Relaxed structures: Fm-3m Li3Sb(110) on F-43m CdTe(110)

1 cell of Li3Sb(110) on 1 of CdTe(110), with [1-10] along [1-10]; the film is strained by +0.0% and +0.0% in the plane and +0.1% along its normal. The learned potential PET-MAD placed the film on the substrate, for up to three pairs of terminations. DFT then relaxed up to 6 Å on each side of the interface, with the rest of the substrate held and the rest of the film rigid, and the same atoms of each slab alone.

The interface (10 Cd, 30 Li, 10 Sb and 10 Te atoms), relaxed in r2SCAN+rVV10:
60
Lattice="4.6152 0 0 0 6.5269 0 0 0 57.6" pbc="T T F"
Te 4.613 5.041 6.794
Cd 2.304 3.733 7.6
Cd 4.614 6.459 9.214
Te 2.305 1.579 9.342
Cd 2.308 3.264 11.604
Te 0 4.895 11.604
Cd 0 0 13.912
Te 2.308 1.632 13.912
Cd 2.308 3.264 16.22
Te 0 4.895 16.22
Cd 0 0 18.527
Te 2.308 1.632 18.527
Cd 2.308 3.264 20.835
Te 0 4.895 20.835
Cd 0 0 23.143
Te 2.308 1.632 23.143
Cd 2.315 3.253 25.448
Te 0.007 4.876 25.419
Te 2.32 1.691 27.815
Cd 0.013 6.368 27.783
Li 2.325 3.573 29.895
Li 0.02 2.026 29.955
Li 2.324 0.077 30.117
Sb 0.017 5.021 30.216
Sb 2.322 1.849 32.336
Li 0.014 0.233 32.365
Li 0.014 3.406 32.437
Li 2.323 5.038 32.376
Li 2.32 0.192 34.68
Li 0.012 1.824 34.68
Li 2.32 3.455 34.68
Sb 0.012 5.087 34.68
Li 0.012 0.192 36.991
Sb 2.32 1.824 36.991
Li 0.012 3.455 36.991
Li 2.32 5.087 36.991
Li 2.32 0.192 39.301
Li 0.012 1.824 39.301
Li 2.32 3.455 39.301
Sb 0.012 5.087 39.301
Li 0.012 0.192 41.612
Sb 2.32 1.824 41.612
Li 0.012 3.455 41.612
Li 2.32 5.087 41.612
Li 2.32 0.192 43.922
Li 0.012 1.824 43.922
Li 2.32 3.455 43.922
Sb 0.012 5.087 43.922
Li 0.012 0.192 46.232
Sb 2.32 1.824 46.232
Li 0.012 3.455 46.232
Li 2.32 5.087 46.232
Li 2.32 0.254 48.499
Li 0.01 1.823 48.516
Li 2.321 3.396 48.497
Sb 0.013 5.089 48.624
Li 2.327 5.085 50.526
Sb 2.325 1.828 50.797
Li 0.018 0.418 50.853
Li 0.018 3.231 50.858

The strained slab of Fm-3m Li3Sb(110) alone (30 Li and 10 Sb atoms), relaxed in r2SCAN+rVV10:
40
Lattice="4.6152 0 0 0 6.5269 0 0 0 34.56" pbc="T T F"
Li 2.314 3.672 6.834
Li 2.314 6.492 6.835
Sb 0.007 5.081 6.946
Li 0.007 1.822 7.202
Sb 2.315 1.817 9.104
Li 0.009 0.119 9.235
Li 0.009 3.516 9.236
Li 2.321 5.08 9.167
Li 2.306 0.184 11.507
Li 4.614 1.816 11.507
Li 2.306 3.448 11.507
Sb 4.614 5.08 11.507
Li 4.614 0.184 13.818
Sb 2.306 1.816 13.818
Li 4.614 3.448 13.818
Li 2.306 5.08 13.818
Li 2.306 0.184 16.128
Li 4.614 1.816 16.128
Li 2.306 3.448 16.128
Sb 4.614 5.08 16.128
Li 4.614 0.184 18.439
Sb 2.306 1.816 18.439
Li 4.614 3.448 18.439
Li 2.306 5.08 18.439
Li 2.306 0.184 20.749
Li 4.614 1.816 20.749
Li 2.306 3.448 20.749
Sb 4.614 5.08 20.749
Li 4.614 0.184 23.059
Sb 2.306 1.816 23.059
Li 4.614 3.448 23.059
Li 2.306 5.08 23.059
Li 2.307 0.246 25.326
Li 4.611 1.815 25.343
Li 2.308 3.388 25.324
Sb 0 5.082 25.451
Li 2.314 5.078 27.353
Sb 2.311 1.821 27.624
Li 0.005 0.41 27.68
Li 0.005 3.224 27.685
